Relaxed structures from a DFT study of interstitial H near the interface of nitrided SiO2 on the polar faces of 4H-SiC

They can include metastable forms and reference structures, such as a clean host or a free molecule. Learned potentials proposed many of the starting structures, and made any amorphous part.

A periodic cell (C83H4N13O62Si122, net moment 1 μB), relaxed in r2SCAN:
284
Lattice="11.0972 0 0 -0.4268 11.089 0 -0.4669 -0.38 26.8402" pbc="T T T"
C 7.981 0.682 0.561
C 2.014 2.053 0.716
C 3.278 7.283 0.702
C 0.201 7.941 0.699
C 10.111 2.936 0.792
C 6.337 6.508 0.756
N 4.991 1.381 0.909
C 1.207 5.049 0.859
N 8.363 8.788 0.884
N 5.397 9.55 0.858
N 2.447 10.244 0.94
N 10.536 10.96 0.884
N 7.086 3.589 0.962
N 4.184 4.282 0.968
N 9.247 5.819 1
Si 9.731 1.132 1.317
Si 5.019 7.842 1.284
Si 1.989 8.545 1.342
Si 10.038 9.28 1.315
Si 7.075 10.005 1.289
Si 1.573 0.313 1.369
Si 6.658 1.879 1.381
Si 3.748 2.587 1.363
Si 0.752 3.328 1.43
Si 8.767 4.131 1.443
Si 5.836 4.772 1.436
Si 2.937 5.512 1.431
Si 8.043 7.069 1.408
Si 4.148 10.756 1.375
Si -0.165 6.239 1.476
C 9.677 1.127 3.216
C 4.99 7.769 3.201
C 1.99 8.491 3.234
C 10.121 9.233 3.216
C 7.125 10.023 3.198
C 1.571 0.374 3.251
C 6.705 1.855 3.256
C 3.709 2.587 3.258
C 0.74 3.328 3.293
C 8.827 4.082 3.303
C 5.85 4.825 3.299
C 2.874 5.559 3.296
C -0.127 6.285 3.323
C 7.973 7.05 3.279
C 4.137 10.73 3.255
Si 6.271 0.136 3.869
Si 3.283 0.863 3.89
Si 0.297 1.598 3.886
Si 8.401 2.353 3.891
Si 5.425 3.091 3.903
Si 2.45 3.824 3.914
Si 10.542 4.558 3.92
Si 7.551 5.321 3.919
Si 4.579 6.058 3.901
Si 1.586 6.783 3.906
Si 9.682 7.535 3.909
Si 6.7 8.292 3.866
Si 3.706 9.005 3.865
Si 0.721 9.734 3.874
Si 8.835 10.476 3.853
C 6.277 0.135 5.782
C 3.291 0.871 5.788
C 0.302 1.605 5.78
C 8.415 2.347 5.787
C 5.432 3.091 5.792
C 2.448 3.831 5.799
C 10.55 4.565 5.803
C 7.558 5.321 5.803
C 4.581 6.061 5.793
C 1.588 6.788 5.8
C 9.689 7.534 5.796
C 6.697 8.279 5.775
C 3.713 9.001 5.776
C 0.728 9.733 5.775
C 8.839 10.479 5.76
Si 1.583 0.368 6.397
Si 9.692 1.108 6.395
Si 6.708 1.856 6.413
Si 3.728 2.597 6.411
Si 0.737 3.332 6.408
Si 8.834 4.081 6.405
Si 5.852 4.822 6.419
Si 2.877 5.561 6.413
Si -0.127 6.301 6.409
Si 7.979 7.047 6.417
Si 4.995 7.781 6.416
Si 2.009 8.511 6.42
Si 10.118 9.256 6.41
Si 7.129 9.997 6.405
Si 4.144 10.727 6.409
C 1.586 0.364 8.282
C 9.691 1.103 8.279
C 6.708 1.861 8.309
C 3.734 2.602 8.294
C 0.738 3.336 8.293
C 8.829 4.087 8.282
C 5.849 4.821 8.313
C 2.879 5.561 8.297
C -0.131 6.307 8.291
C 7.982 7.043 8.315
C 4.994 7.776 8.314
C 2.007 8.51 8.323
C 10.121 9.259 8.309
C 7.128 9.993 8.305
C 4.141 10.726 8.313
Si -0.115 -0.106 8.935
Si 7.988 0.628 8.935
Si 4.999 1.365 8.939
Si 2.035 2.078 8.889
Si 10.095 2.837 8.869
Si 7.132 3.592 8.935
Si 4.146 4.326 8.948
Si 1.165 5.094 8.892
Si 9.269 5.804 8.933
Si 6.273 6.546 8.945
Si 8.413 8.771 8.94
Si 5.422 9.495 8.947
Si 3.289 7.279 8.957
Si 0.294 8.021 8.951
Si 2.432 10.234 8.954
C 10.089 2.837 10.723
C -0.107 -0.097 10.845
C 7.99 0.634 10.837
C 4.995 1.367 10.839
C 2.046 2.069 10.755
C 7.14 3.597 10.835
C 1.167 5.107 10.758
C 9.274 5.802 10.84
C 6.277 6.546 10.845
C 8.416 8.78 10.839
C 4.148 4.329 10.862
C 3.281 7.272 10.87
C 0.282 8.018 10.866
C 5.416 9.485 10.852
C 2.426 10.23 10.871
Si 0.734 3.335 11.158
Si 9.711 1.145 11.44
Si 6.702 1.873 11.445
Si 8.868 4.065 11.441
Si 7.992 7.048 11.441
Si 1.592 0.395 11.505
Si 3.706 2.6 11.466
Si 5.867 4.823 11.481
Si 2.846 5.542 11.494
Si -0.118 6.277 11.491
Si 4.988 7.753 11.496
Si 1.986 8.497 11.493
Si 10.12 9.281 11.479
Si 7.122 10 11.459
Si 4.142 10.727 11.467
C 0.738 3.33 12.885
C 9.729 1.172 13.344
C 6.688 1.885 13.32
C 8.001 7.059 13.311
C 3.692 2.612 13.381
C 8.905 4.052 13.365
C 5.907 4.834 13.402
C 2.828 5.506 13.439
C 4.971 7.726 13.425
C 1.97 8.49 13.385
C 10.115 9.314 13.394
C 7.114 10.01 13.352
C 4.14 10.715 13.363
C 1.595 0.419 13.503
C -0.124 6.255 13.454
Si 0.361 1.84 13.909
Si 8.411 2.361 13.932
Si 2.217 3.738 13.9
Si -0.37 4.384 13.908
Si 7.666 5.331 13.93
Si 3.687 8.988 13.938
Si 6.26 0.161 13.953
Si 3.337 0.89 14.015
Si 5.426 3.129 13.992
Si 9.68 7.584 13.961
Si 6.702 8.265 13.98
Si 8.809 10.555 13.951
Si 4.556 5.967 14.06
Si 1.571 6.737 14.09
Si 0.718 9.75 14.077
C 0.738 3.303 15.207
H 6.716 8.257 15.462
O 3.643 0.971 15.646
O 8.394 2.195 15.578
O 7.958 5.45 15.551
O 3.49 8.955 15.566
O 8.563 10.738 15.594
N 6.309 0.41 15.707
O 4.56 5.69 15.708
N 9.511 7.776 15.679
N 5.381 3.106 15.76
N 0.732 9.443 15.836
N 1.639 6.811 15.879
Si 7.932 0.756 16.198
Si 5.064 1.467 16.299
H 0.722 3.279 16.297
Si 2.134 8.456 16.301
Si 8.999 6.317 16.434
Si 5.017 4.499 16.731
O 10.371 5.449 16.72
Si -0.625 8.78 16.707
Si 0.619 6.271 17.188
O 6.13 5.165 17.723
O 0.035 7.699 17.743
O 7.942 0.867 17.785
O 3.92 3.94 17.837
O 8.245 6.762 17.767
O 2.592 8.461 17.834
O 9.729 9.68 17.844
O 4.916 1.521 17.922
Si 6.887 6.345 18.515
O 1.169 5.671 18.62
O 5.978 7.683 18.669
O 0.315 0.625 18.804
Si 4.007 2.6 18.753
O 2.525 2.001 18.986
Si 10.021 10.469 19.213
Si 7.648 0.405 19.287
Si 2.491 8.863 19.376
O 6.072 10.343 19.36
O 2.114 10.435 19.442
Si 1.737 0.746 19.574
Si 5.563 8.831 19.728
O 9.041 -0.187 19.837
O 7.432 5.818 19.94
Si 0.692 6.391 20.032
O 3.979 8.774 19.999
O 10.145 6.247 20.123
O 1.457 7.845 20.113
O 7.428 1.759 20.15
O 4.642 2.821 20.218
O -0.368 9.792 20.552
Si 8.805 5.569 20.76
O 8.924 3.937 20.913
O 6.265 8.409 21.128
O 1.38 0.881 21.171
Si 7.906 2.754 21.343
O 1.181 5.656 21.396
Si 5.114 2.621 21.743
Si 0.23 10.654 21.809
O 6.536 3.39 21.933
O 5.438 1.073 22.141
O 8.563 6.228 22.208
O 7.524 10.455 22.175
O 8.658 1.86 22.505
Si 6.562 9.187 22.484
O 3.964 3.101 22.749
O 10.509 -0.017 22.76
O 1.275 9.911 22.79
Si 8.979 0.348 22.881
Si 1.278 5.784 23.002
O 5.247 9.78 23.19
O 2.315 6.938 23.446
Si 5.263 0.219 23.501
O 1.829 4.378 23.547
Si 7.732 6.656 23.504
O 7.363 8.239 23.488
O 6.395 5.764 23.648
O -0.121 6.108 23.734
O 3.718 0.241 23.876
Si 3.178 3.663 24.04
Si 2.035 10.366 24.164
O 8.671 -0.059 24.58
O 6.199 0.788 24.724
O 4.214 4.681 24.748
O 4.573 7.328 24.659
Si 5.29 5.881 24.823
O 8.639 6.576 24.812
Si 2.977 7.527 24.794
H 8.393 10.086 24.774
O 2.574 9.069 24.925
O 1.486 0.141 25.101
O 2.645 2.534 25.064
Si 10.117 6.041 25.109
O -0.053 2.158 25.192
O 8.313 2.275 25.279
O 9.923 4.453 25.43
Si 7.547 0.881 25.619
Si 1.423 1.657 25.694
Si 9.742 2.897 25.83
O 2.525 6.701 26.115
O -0.293 7.139 26.118
O 6.123 5.882 26.193
H 0.791 4.68 26.608

A periodic cell (C83H4N13O62Si122, charge -1), relaxed in r2SCAN:
284
Lattice="11.0972 0 0 -0.4268 11.089 0 -0.4669 -0.38 26.8402" pbc="T T T"
C 7.988 0.7 0.66
C 2.023 2.054 0.726
C 3.281 7.289 0.713
C 0.195 7.933 0.701
C 10.118 2.926 0.83
C 6.331 6.519 0.77
N 5.007 1.374 0.943
C 1.202 5.05 0.873
N 8.368 8.783 0.919
N 5.397 9.563 0.903
N 10.534 10.967 0.927
N 7.09 3.612 1
N 4.188 4.281 0.988
N 9.241 5.823 1.031
N 2.442 10.246 0.959
Si 9.699 1.136 1.341
Si 5.023 7.857 1.299
Si 1.984 8.547 1.341
Si 10.037 9.287 1.306
Si 7.102 10.023 1.281
Si 1.565 0.322 1.371
Si 6.704 1.893 1.362
Si 3.757 2.58 1.369
Si 0.747 3.322 1.429
Si 8.772 4.123 1.439
Si 5.84 4.773 1.447
Si 2.935 5.509 1.43
Si 8.042 7.078 1.419
Si 4.138 10.758 1.374
Si -0.168 6.242 1.48
C 4.988 7.769 3.22
C 1.987 8.494 3.244
C 10.123 9.234 3.23
C 7.123 10.015 3.223
C 1.576 0.376 3.268
C 9.688 1.127 3.255
C 6.701 1.859 3.271
C 3.71 2.589 3.274
C 0.743 3.329 3.307
C 8.827 4.083 3.318
C 5.849 4.827 3.319
C 2.876 5.56 3.304
C -0.124 6.281 3.335
C 7.974 7.052 3.299
C 4.138 10.732 3.269
Si 6.275 0.139 3.892
Si 3.285 0.868 3.902
Si 0.298 1.601 3.902
Si 8.403 2.347 3.905
Si 5.424 3.086 3.912
Si 2.449 3.824 3.919
Si 10.543 4.553 3.932
Si 7.554 5.323 3.932
Si 4.578 6.06 3.914
Si 1.586 6.783 3.916
Si 9.686 7.534 3.916
Si 6.695 8.294 3.88
Si 3.706 9.005 3.873
Si 0.718 9.737 3.884
Si 8.833 10.482 3.864
C 6.275 0.135 5.801
C 3.291 0.872 5.802
C 0.304 1.605 5.799
C 8.412 2.348 5.804
C 5.43 3.093 5.806
C 2.447 3.833 5.809
C 10.549 4.565 5.817
C 7.557 5.321 5.819
C 4.578 6.061 5.807
C 1.587 6.788 5.811
C 9.688 7.533 5.808
C 6.694 8.277 5.792
C 3.71 9.002 5.787
C 0.727 9.734 5.788
C 8.837 10.475 5.777
Si 1.583 0.369 6.409
Si 9.691 1.107 6.404
Si 6.706 1.858 6.425
Si 3.727 2.599 6.42
Si 0.737 3.333 6.418
Si 8.833 4.081 6.415
Si 5.851 4.822 6.429
Si 2.876 5.561 6.422
Si -0.128 6.301 6.418
Si 7.979 7.046 6.427
Si 4.994 7.781 6.426
Si 2.008 8.511 6.429
Si 10.118 9.255 6.421
Si 7.128 9.995 6.416
Si 4.142 10.728 6.421
C 1.589 0.364 8.294
C 9.694 1.104 8.289
C 6.709 1.862 8.32
C 3.735 2.603 8.303
C 0.74 3.336 8.303
C 8.832 4.089 8.292
C 5.851 4.822 8.322
C 2.881 5.562 8.306
C -0.129 6.308 8.299
C 7.985 7.045 8.324
C 4.995 7.778 8.323
C 2.009 8.511 8.333
C 10.124 9.259 8.32
C 7.13 9.994 8.316
C 4.142 10.726 8.323
Si -0.111 -0.106 8.944
Si 7.991 0.629 8.943
Si 5.001 1.366 8.948
Si 2.038 2.078 8.898
Si 10.098 2.838 8.877
Si 7.135 3.593 8.943
Si 1.167 5.095 8.899
Si 9.272 5.805 8.94
Si 8.417 8.773 8.949
Si 4.148 4.327 8.955
Si 6.276 6.548 8.951
Si 3.292 7.279 8.964
Si 0.296 8.021 8.96
Si 5.424 9.496 8.955
Si 2.434 10.235 8.964
C 10.094 2.838 10.729
C 7.996 0.635 10.843
C 4.999 1.367 10.847
C 2.051 2.069 10.763
C 7.145 3.599 10.84
C 1.171 5.107 10.763
C 9.278 5.804 10.845
C 6.283 6.548 10.849
C 8.423 8.782 10.847
C -0.1 -0.096 10.853
C 4.154 4.33 10.866
C 3.287 7.272 10.874
C 0.287 8.019 10.873
C 5.421 9.488 10.858
C 2.431 10.23 10.881
Si 0.739 3.336 11.165
Si 9.718 1.146 11.446
Si 8.873 4.067 11.447
Si 7.998 7.051 11.448
Si 1.598 0.396 11.517
Si 6.708 1.875 11.45
Si 3.712 2.602 11.473
Si 5.873 4.825 11.484
Si 2.852 5.542 11.498
Si -0.114 6.277 11.498
Si 4.994 7.755 11.5
Si 1.993 8.496 11.5
Si 10.128 9.283 11.489
Si 7.127 10.002 11.466
Si 4.148 10.729 11.477
C 0.744 3.33 12.891
C 9.737 1.175 13.345
C 6.695 1.889 13.319
C 8.009 7.063 13.314
C 3.699 2.615 13.384
C 8.91 4.055 13.367
C 5.915 4.839 13.396
C 2.835 5.505 13.436
C 4.98 7.729 13.42
C 1.98 8.485 13.386
C 10.127 9.316 13.402
C 7.122 10.013 13.355
C 4.148 10.716 13.371
C 1.605 0.419 13.515
C -0.12 6.254 13.452
Si 0.369 1.841 13.916
Si 8.418 2.364 13.932
Si 2.224 3.739 13.904
Si -0.365 4.386 13.915
Si 7.672 5.336 13.935
Si 3.696 8.985 13.942
Si 6.268 0.166 13.962
Si 3.349 0.894 14.028
Si 5.435 3.137 13.994
Si 9.689 7.586 13.97
Si 6.709 8.268 13.983
Si 8.818 10.558 13.956
Si 4.563 5.973 14.054
Si 1.573 6.729 14.093
Si 0.736 9.744 14.09
C 0.744 3.305 15.212
H 6.718 8.26 15.464
O 8.409 2.204 15.572
O 7.96 5.459 15.551
O 3.505 8.934 15.566
O 8.571 10.747 15.59
N 6.322 0.425 15.706
O 3.665 0.986 15.652
O 4.572 5.71 15.695
N 9.522 7.781 15.681
N 5.401 3.127 15.752
N 0.767 9.42 15.838
N 1.634 6.778 15.87
Si 7.947 0.768 16.204
Si 5.087 1.491 16.306
H 0.729 3.281 16.301
Si 2.159 8.409 16.308
Si 8.992 6.331 16.446
Si 5.024 4.522 16.727
O 10.357 5.451 16.725
Si -0.601 8.78 16.711
Si 0.618 6.254 17.202
O 6.126 5.192 17.722
O 0.049 7.692 17.739
O 7.962 0.893 17.778
O 3.897 3.965 17.789
O 8.219 6.798 17.755
O 2.65 8.314 17.824
O 9.775 9.705 17.819
O 4.952 1.573 17.921
Si 6.863 6.387 18.525
O 1.151 5.654 18.633
Si 3.992 2.634 18.727
O 5.936 7.71 18.657
O 0.277 0.679 18.82
O 2.527 1.978 18.866
O 2.067 10.389 19.197
Si 10.022 10.484 19.212
Si 7.639 0.406 19.279
Si 2.496 8.835 19.334
O 6.03 10.378 19.279
Si 1.76 0.719 19.483
Si 5.554 8.877 19.724
O 9.01 -0.253 19.787
O 7.416 5.877 19.944
Si 0.674 6.391 20.048
O 3.963 8.822 20.001
O 7.424 1.762 20.117
O 10.128 6.264 20.114
O 1.464 7.834 20.099
O 4.566 2.918 20.194
O -0.325 9.807 20.514
O 8.896 3.942 20.826
Si 8.788 5.568 20.754
O 1.574 0.812 21.096
O 6.314 8.496 21.085
Si 7.906 2.748 21.327
O 1.148 5.666 21.419
Si 5.09 2.641 21.702
Si 0.274 10.689 21.771
O 6.516 3.398 21.869
O 5.331 1.069 21.992
O 8.564 6.167 22.225
O 7.609 10.499 22.163
O 8.665 1.909 22.471
Si 6.628 9.262 22.471
O 10.579 0.193 22.59
O 3.983 3.134 22.755
O 1.25 9.902 22.794
Si 9.036 0.405 22.967
Si 1.253 5.765 23.031
O 5.26 9.83 23.099
Si 5.27 0.273 23.418
O 7.325 8.198 23.423
O 1.837 4.363 23.543
Si 7.711 6.647 23.495
O 2.276 6.932 23.475
O 6.381 5.734 23.663
O 3.713 0.242 23.819
O -0.144 6.038 23.777
Si 3.188 3.658 24.049
Si 2.042 10.378 24.142
O 8.879 0.059 24.515
O 6.192 0.992 24.527
O 4.56 7.321 24.674
O 4.193 4.687 24.791
Si 5.283 5.876 24.831
O 8.607 6.558 24.816
Si 2.968 7.539 24.796
O 2.57 9.08 24.927
O 1.508 0.144 25.113
O 2.641 2.539 25.082
Si 10.058 5.975 25.131
O -0.067 2.173 25.236
Si 7.539 0.483 25.445
O 8.216 2.159 25.435
H 6.618 10.134 25.45
O 9.837 4.399 25.475
Si 1.404 1.66 25.684
Si 9.628 2.804 25.822
O 2.516 6.722 26.134
O -0.32 7.075 26.144
O 6.111 5.888 26.214
H 0.761 4.668 26.621

A periodic cell (C83H4N13O62Si122, charge -1), relaxed in r2SCAN:
284
Lattice="11.0972 0 0 -0.4268 11.089 0 -0.4669 -0.38 26.8402" pbc="T T T"
C 7.992 0.742 0.538
C 2.036 2.099 0.71
C 6.362 6.548 0.726
C 3.286 7.323 0.677
C 0.206 7.987 0.683
C 10.137 2.98 0.781
N 5.009 1.411 0.925
C 1.218 5.095 0.858
N 8.38 8.822 0.891
N 5.41 9.603 0.864
N 2.453 10.285 0.943
N 10.548 11.007 0.899
N 7.1 3.639 0.967
N 4.197 4.317 0.971
N 9.252 5.859 1.012
Si 5.036 7.883 1.245
Si 7.109 10.047 1.239
Si 1.581 0.363 1.347
Si 9.731 1.174 1.292
Si 6.689 1.932 1.339
Si 1.996 8.585 1.322
Si 10.049 9.326 1.294
Si 3.762 2.622 1.357
Si 0.768 3.367 1.414
Si 8.783 4.168 1.419
Si 5.849 4.813 1.414
Si 2.948 5.55 1.414
Si 8.054 7.112 1.399
Si 4.144 10.791 1.352
Si -0.157 6.285 1.456
C 1.58 0.41 3.246
C 9.686 1.166 3.208
C 6.712 1.887 3.239
C 4.997 7.8 3.181
C 1.994 8.527 3.225
C 10.127 9.271 3.212
C 7.131 10.059 3.181
C 4.144 10.762 3.246
C 3.716 2.622 3.258
C 0.747 3.364 3.288
C 8.833 4.117 3.294
C 5.859 4.86 3.291
C 2.884 5.593 3.288
C -0.117 6.317 3.314
C 7.984 7.088 3.278
Si 6.7 8.327 3.849
Si 8.838 10.518 3.839
Si 6.279 0.169 3.871
Si 3.289 0.898 3.885
Si 0.301 1.634 3.878
Si 8.409 2.381 3.882
Si 5.43 3.12 3.89
Si 2.455 3.858 3.906
Si 10.548 4.59 3.915
Si 7.559 5.357 3.913
Si 4.586 6.092 3.893
Si 1.592 6.815 3.901
Si 9.692 7.568 3.901
Si 3.714 9.032 3.851
Si 0.724 9.769 3.867
C 6.275 0.161 5.778
C 3.289 0.896 5.785
C 0.299 1.631 5.775
C 8.411 2.374 5.781
C 5.431 3.117 5.785
C 2.446 3.857 5.795
C 10.547 4.592 5.8
C 7.556 5.347 5.799
C 4.579 6.086 5.787
C 1.586 6.813 5.796
C 9.688 7.56 5.792
C 6.693 8.306 5.766
C 3.711 9.026 5.767
C 0.726 9.76 5.771
C 8.835 10.504 5.752
Si 1.579 0.393 6.394
Si 9.688 1.133 6.39
Si 6.705 1.882 6.411
Si 3.726 2.623 6.406
Si 0.734 3.357 6.405
Si 8.832 4.106 6.403
Si 5.851 4.846 6.416
Si 2.875 5.585 6.41
Si -0.13 6.326 6.407
Si 7.977 7.072 6.413
Si 4.993 7.806 6.411
Si 2.007 8.535 6.415
Si 10.116 9.281 6.406
Si 7.127 10.021 6.4
Si 4.14 10.751 6.406
C 1.579 0.383 8.279
C 9.686 1.123 8.274
C 6.702 1.88 8.306
C 3.729 2.621 8.29
C 0.731 3.355 8.29
C 8.823 4.106 8.28
C 5.844 4.839 8.309
C 2.874 5.58 8.294
C -0.137 6.325 8.289
C 7.977 7.062 8.311
C 4.988 7.795 8.307
C 2.002 8.529 8.318
C 10.115 9.278 8.305
C 7.123 10.012 8.3
C 4.135 10.745 8.308
Si -0.122 -0.088 8.936
Si 7.982 0.646 8.934
Si 4.993 1.383 8.939
Si 2.029 2.096 8.889
Si 10.088 2.855 8.871
Si 7.127 3.609 8.938
Si 4.14 4.344 8.948
Si 1.159 5.112 8.893
Si 9.262 5.82 8.935
Si 6.267 6.564 8.945
Si 8.407 8.788 8.939
Si 5.415 9.511 8.944
Si 3.283 7.296 8.956
Si 0.287 8.038 8.95
Si 2.425 10.252 8.953
C 10.078 2.848 10.724
C -0.118 -0.085 10.845
C 7.981 0.646 10.835
C 4.986 1.378 10.838
C 2.037 2.081 10.753
C 7.131 3.609 10.837
C 1.158 5.119 10.758
C 9.263 5.81 10.842
C 6.267 6.557 10.843
C 8.406 8.79 10.836
C 5.405 9.496 10.847
C 4.14 4.34 10.86
C 3.272 7.283 10.866
C 0.271 8.029 10.861
C 2.415 10.241 10.866
Si 0.724 3.347 11.163
Si 9.7 1.155 11.448
Si 7.981 7.058 11.447
Si 1.581 0.406 11.509
Si 6.693 1.884 11.452
Si 3.697 2.612 11.47
Si 8.856 4.073 11.456
Si 5.857 4.833 11.488
Si 2.839 5.552 11.499
Si -0.131 6.288 11.498
Si 4.977 7.762 11.501
Si 1.975 8.507 11.492
Si 10.109 9.289 11.483
Si 7.111 10.01 11.459
Si 4.131 10.737 11.467
C 0.723 3.337 12.888
C 6.675 1.89 13.322
C 7.985 7.063 13.312
C 7.098 10.016 13.344
C 9.715 1.176 13.351
C 3.679 2.618 13.379
C 8.888 4.051 13.385
C 5.894 4.838 13.402
C 2.819 5.511 13.441
C 4.957 7.73 13.425
C 1.954 8.491 13.376
C 10.099 9.313 13.393
C 4.124 10.718 13.357
C 1.581 0.422 13.501
C -0.142 6.259 13.452
Si 0.349 1.845 13.912
Si 2.204 3.743 13.903
Si -0.385 4.39 13.921
Si 7.648 5.338 13.947
Si 3.669 8.989 13.94
Si 6.242 0.165 13.955
Si 3.323 0.894 14.016
Si 8.393 2.354 13.964
Si 5.414 3.133 14.007
Si 9.659 7.587 13.982
Si 6.686 8.273 13.982
Si 8.793 10.553 13.953
Si 4.547 5.968 14.079
Si 1.553 6.737 14.092
Si 0.703 9.746 14.083
C 0.729 3.306 15.21
H 6.695 8.273 15.462
O 3.626 0.977 15.639
O 8.373 2.153 15.606
O 7.918 5.469 15.562
O 3.464 8.945 15.561
O 8.542 10.713 15.586
N 6.279 0.4 15.695
O 4.572 5.684 15.721
N 9.468 7.784 15.693
N 5.375 3.104 15.764
N 0.714 9.424 15.825
N 1.609 6.792 15.864
Si 7.902 0.706 16.228
Si 5.047 1.465 16.31
H 0.716 3.279 16.299
Si 2.111 8.432 16.303
Si 8.946 6.333 16.476
O 10.326 5.449 16.708
Si 10.452 8.781 16.721
Si 5.023 4.494 16.767
Si 0.59 6.249 17.189
O -0.003 7.672 17.728
O 7.874 0.711 17.805
O 3.893 3.925 17.825
O 6.138 5.123 17.771
O 8.181 6.764 17.802
O 2.553 8.393 17.825
O 4.894 1.517 17.922
O 9.763 9.703 17.851
O 1.167 5.638 18.595
Si 6.881 6.282 18.646
Si 3.973 2.589 18.765
O 0.224 0.674 18.869
O 2.491 1.976 18.947
O 5.91 7.539 18.899
Si 7.562 0.221 19.32
O 2.013 10.408 19.322
Si 9.991 10.461 19.264
Si 2.403 8.836 19.362
O 6.005 10.164 19.39
Si 1.69 0.737 19.571
O 8.548 10.766 19.85
Si 5.458 8.716 19.948
O 7.51 5.708 20.012
Si 0.693 6.32 20.041
O 3.846 8.725 20.017
O 7.282 1.572 20.138
O 10.175 6.045 20.145
O 1.346 7.82 20.073
O 4.584 2.837 20.224
O 8.952 3.608 20.558
O -0.353 9.81 20.577
Si 8.882 5.234 20.741
O 1.433 0.862 21.177
Si 7.909 2.568 21.259
O 1.276 5.651 21.404
O 5.945 8.367 21.399
Si 5.146 2.63 21.731
O 6.595 3.359 21.826
Si 0.223 10.673 21.851
O 5.405 1.093 22.136
O 8.734 5.392 22.34
O 7.543 10.335 22.3
O 8.011 7.856 22.426
O 8.64 1.755 22.451
O 10.533 0.027 22.784
O 4.045 3.194 22.761
Si 6.708 8.969 22.755
O 1.3 9.934 22.812
Si 8.96 0.257 23.012
Si 1.378 5.833 23.007
Si 7.94 6.495 23.23
O 5.242 9.797 23.217
O 2.437 6.982 23.425
Si 5.304 0.206 23.495
O 1.918 4.444 23.6
O 6.449 5.899 23.584
O -0.004 6.197 23.747
O 3.744 0.299 23.909
Si 3.281 3.732 24.065
H 6.824 8.592 24.202
Si 2.075 10.415 24.163
O 8.72 0.068 24.628
O 6.188 0.891 24.726
O 8.679 6.641 24.669
O 4.324 4.751 24.775
Si 5.407 5.966 24.796
O 4.619 7.384 24.806
Si 3.025 7.585 24.798
O 2.57 9.108 24.962
O 1.523 0.204 25.112
O 2.714 2.612 25.104
Si 10.135 6.127 25.05
O -0.007 2.267 25.203
O 8.281 2.427 25.338
Si 7.625 0.907 25.478
O 9.966 4.55 25.457
Si 1.463 1.726 25.662
Si 9.745 2.979 25.791
O 2.5 6.742 26.107
O -0.311 7.204 26.119
O 6.237 5.91 26.19
H 0.788 4.724 26.607
